Relaxed structures: Pm-3m TmAu(110) on R3m BaTiO3(11-20)

4 cells of TmAu(110) on 3 of BaTiO3(11-20), with [001] along [0001]; the film is strained by −1.1% and −1.4% in the plane and +1.3% along its normal. The learned potential PET-MAD placed the film on the substrate, for up to three pairs of terminations. DFT then relaxed up to 6 Å on each side of the interface, with the rest of the substrate held and the rest of the film rigid, and the same atoms of each slab alone.

The interface (20 Au, 21 Ba, 63 O, 21 Ti and 20 Tm atoms), relaxed in r2SCAN+rVV10:
145
Lattice="4.0169 5.6645 0 -7.9878 5.6645 0 0 0 46.08" pbc="T T F"
O -2.026 4.232 7.023
O 1.975 4.232 7.023
O -2.011 9.896 7.023
Ba -4.006 5.642 8.055
Ba -0.004 5.642 8.055
Ba 3.998 5.642 8.055
O -0.041 2.667 8.198
O -4.027 8.331 8.198
O -0.026 8.331 8.198
Ti -1.997 3.031 8.278
Ti 2.004 3.031 8.278
Ti -1.982 8.695 8.278
O -6.03 6.909 9.538
O -2.029 6.909 9.538
O 1.973 6.909 9.538
O -2.031 4.158 9.689
O 1.97 4.158 9.689
O -2.016 9.822 9.689
O -4.062 5.613 11
O -0.061 5.613 11
O 3.941 5.613 11
Ti -5.93 5.744 10.996
Ti -1.928 5.744 10.996
Ti 2.073 5.744 10.996
Ba 0.005 2.823 11.053
Ba -3.982 8.488 11.053
Ba 0.02 8.488 11.053
O -6.026 7.002 12.418
O -2.025 7.002 12.418
O 1.977 7.002 12.418
O -2.033 4.17 12.453
O 1.969 4.17 12.453
O -2.017 9.834 12.453
O -0.06 2.771 13.848
Ti -1.955 2.886 13.848
Ti 2.047 2.886 13.848
Ba -3.989 5.661 13.848
Ba 0.013 5.661 13.848
Ba 4.014 5.661 13.848
O -4.047 8.436 13.848
O -0.045 8.436 13.848
Ti -1.939 8.551 13.848
O -2.033 4.17 15.244
O 1.969 4.17 15.244
O -2.017 9.834 15.244
O -6.026 7.002 15.279
O -2.025 7.002 15.279
O 1.977 7.002 15.279
Ba 0.005 2.829 16.675
O -4.054 5.604 16.675
O -0.053 5.604 16.675
O 3.949 5.604 16.675
Ti -5.949 5.718 16.675
Ti -1.947 5.719 16.675
Ti 2.054 5.719 16.675
Ba -3.981 8.493 16.675
Ba 0.02 8.493 16.675
O -2.033 4.17 18.106
O 1.969 4.17 18.106
O -6.026 7.002 18.071
O -2.025 7.002 18.071
O 1.977 7.002 18.071
O -2.017 9.834 18.106
O -0.06 2.771 19.502
Ti -1.955 2.886 19.502
Ti 2.047 2.886 19.502
Ba -3.989 5.661 19.502
Ba 0.013 5.661 19.502
Ba 4.014 5.661 19.502
O -4.047 8.436 19.502
O -0.045 8.436 19.502
Ti -1.939 8.551 19.502
O 1.99 4.211 20.947
O -1.991 9.882 20.938
O -2.018 4.199 20.96
O -6.015 7.036 21.02
O -2.004 7.037 21.006
O 1.989 7.028 20.995
Ba -0.03 2.789 22.263
Ti -5.998 5.646 22.301
Ti 1.974 5.649 22.265
Ti -2.026 5.695 22.323
Ba -3.974 8.456 22.275
Ba 0.004 8.454 22.316
O -3.998 5.637 22.398
O -0.005 5.58 22.38
O -4.002 11.274 22.402
O 1.981 4.182 23.799
O -1.908 9.76 23.752
O -2.093 4.162 23.869
O -6.026 6.875 23.941
O -1.909 6.939 23.907
O 1.912 7.004 23.918
O -3.951 8.319 24.981
Ti -6.005 8.458 24.975
O -0.033 2.74 25.1
Ti -1.921 2.845 25.084
Ba -0.008 5.584 25.121
Ba 3.896 5.599 25.11
Ti -2.105 8.561 25.115
Ba -4.003 5.577 25.291
O -0.021 8.28 25.616
O -2.228 9.947 26.421
O 2.229 3.427 26.668
O -2.038 3.858 26.764
Tm 0.344 8.249 27.764
Tm -2.964 10.43 28.33
Au 1.545 5.604 28.372
Tm -5.517 8.069 28.438
Tm -1.292 4.9 28.462
Au -0.324 1.836 28.615
Au -2.423 7.56 28.62
Au -4.3 5.312 28.827
Au -4.348 9.435 30.795
Au -2.345 3.713 30.909
Tm 2.473 6.474 30.912
Tm 0.624 3.529 30.99
Tm -1.28 9.172 30.954
Au -6.478 6.291 31.124
Au -0.49 6.291 31.126
Tm -3.462 6.54 31.097
Au -0.44 2.144 33.448
Au -4.434 4.976 33.448
Tm -1.433 4.976 33.448
Au 1.568 4.976 33.448
Tm -5.427 7.808 33.448
Au -2.426 7.808 33.448
Tm 0.575 7.808 33.448
Tm -3.419 10.641 33.448
Tm 0.562 3.559 36.012
Tm -3.432 6.391 36.012
Tm 2.57 6.391 36.012
Tm -1.424 9.223 36.012
Au -2.437 3.56 36.266
Au -6.431 6.393 36.266
Au -0.429 6.393 36.266
Au -4.423 9.225 36.266
Au -0.445 2.146 38.418
Au -4.439 4.978 38.418
Au 1.563 4.978 38.418
Au -2.431 7.81 38.418
Tm -1.438 4.978 38.772
Tm -5.432 7.811 38.772
Tm 0.57 7.811 38.772
Tm -3.424 10.643 38.772

The strained slab of Pm-3m TmAu(110) alone (20 Au and 20 Tm atoms), relaxed in r2SCAN+rVV10:
40
Lattice="4.0169 5.6645 0 -7.9878 5.6645 0 0 0 24" pbc="T T F"
Tm -1.478 4.928 6.984
Tm -5.49 7.773 7.008
Tm 0.512 7.773 7.009
Tm -3.464 10.592 6.984
Au -0.503 2.088 7.237
Au -4.479 4.947 7.237
Au 1.523 4.947 7.237
Au -2.488 7.752 7.238
Au -2.454 3.577 9.453
Au -6.529 6.296 9.456
Au -0.527 6.296 9.457
Au -4.44 9.241 9.454
Tm 0.535 3.5 9.554
Tm -3.516 6.372 9.559
Tm 2.487 6.372 9.559
Tm -1.45 9.164 9.554
Au -0.497 2.103 11.988
Au -4.491 4.936 11.988
Tm -1.49 4.936 11.988
Au 1.511 4.936 11.988
Tm -5.484 7.768 11.988
Au -2.483 7.768 11.988
Tm 0.518 7.768 11.988
Tm -3.475 10.6 11.988
Tm 0.505 3.518 14.552
Tm -3.489 6.35 14.552
Tm 2.513 6.35 14.552
Tm -1.48 9.182 14.552
Au -2.494 3.52 14.806
Au -6.488 6.352 14.806
Au -0.486 6.352 14.806
Au -4.479 9.184 14.806
Au -0.502 2.105 16.958
Au -4.496 4.938 16.958
Au 1.506 4.938 16.958
Au -2.488 7.77 16.958
Tm -1.495 4.938 17.312
Tm -5.489 7.77 17.312
Tm 0.513 7.77 17.312
Tm -3.481 10.602 17.312
